Monoclinic Sr2As2O2Se3 from first principles

This crystal was derived from Ca2Sb2O2Se3 (C2/m; itself a constructed crystal) by replacing Ca by Sr, then replacing Sb by As.

The geometry is from HSE06 (VASP, 520 eV cutoff) under symmetry constraints. Values from r2SCAN (VASP) and the machine-learned potential MACE-MPA-0 follow a separate relaxation.

Computing times, on virtual CPUs of a shared Intel Xeon server
Method | k-points | One run
HSE06 (VASP) | 3×3×3 | 4.7 min on 8 CPUs
r2SCAN (VASP) | 6×6×6 | 5.3 min on 2 CPUs
mBJ (VASP) | 6×6×6 | 19 min on 2 CPUs
TASK (VASP) | 6×6×6 | 5 min on 2 CPUs
B1WC (VASP) | 3×3×3 | 2.1 min on 12 CPUs
MACE-MPA-0 | n/a | under 1 s on 1 CPU
One run is the wall time to compute the 9-atom cell from scratch, at fixed geometry with those k-points, plus any analysis of its bands, orbitals and charges, which differs between methods. Semilocal runs correct the energies, forces and stresses of HSE06 (VASP) for a coarse k-mesh, and a single run's time leaves them out.

A machine-learned potential finds that this structure, once disturbed, distorts and gains at least 12 meV per atom. The HSE06 k-mesh is coarse, which can put its gap about 0.1 eV off.

The crystal is monoclinic (C2/m). Its primitive cell in POSCAR format:
Sr2As2O2Se3
1.0
0 -3.8947 0
-6.65 1.9473 0.2227
-1.3581 1.9473 -7.7139
O Sr Se As
2 2 3 2
Direct
0.6843 0.0272 0.3414
0.3157 0.9728 0.6586
0.9081 0.2038 0.6123
0.0919 0.7962 0.3877
0 0 0
0.6444 0.5761 0.7127
0.3556 0.4239 0.2873
0.6853 0.2124 0.1583
0.3147 0.7876 0.8417

Sr has 3 O at 2.48 to 2.57 and 1 Se at 3.15 Å; As has 1 O at 1.76 and 4 Se at 2.68 to 2.80 Å.

At 0 K, MACE-MPA-0 finds it unstable, with imaginary vibration at the zone centre (down to 81i cm⁻¹).

Property | HSE06 | r2SCAN | MACE-MPA-0
Band gap (eV) | 1.37 | 1.09 | n/a
Formation energy (eV/atom) | −1.494 | −1.595 | −1.482
Volume per atom (Å³) | 22.33 | 22.31 | 23.02
Harmonic-mean hole mass (m_e) | n/a | 0.30 | n/a

In HSE06 the gap is indirect.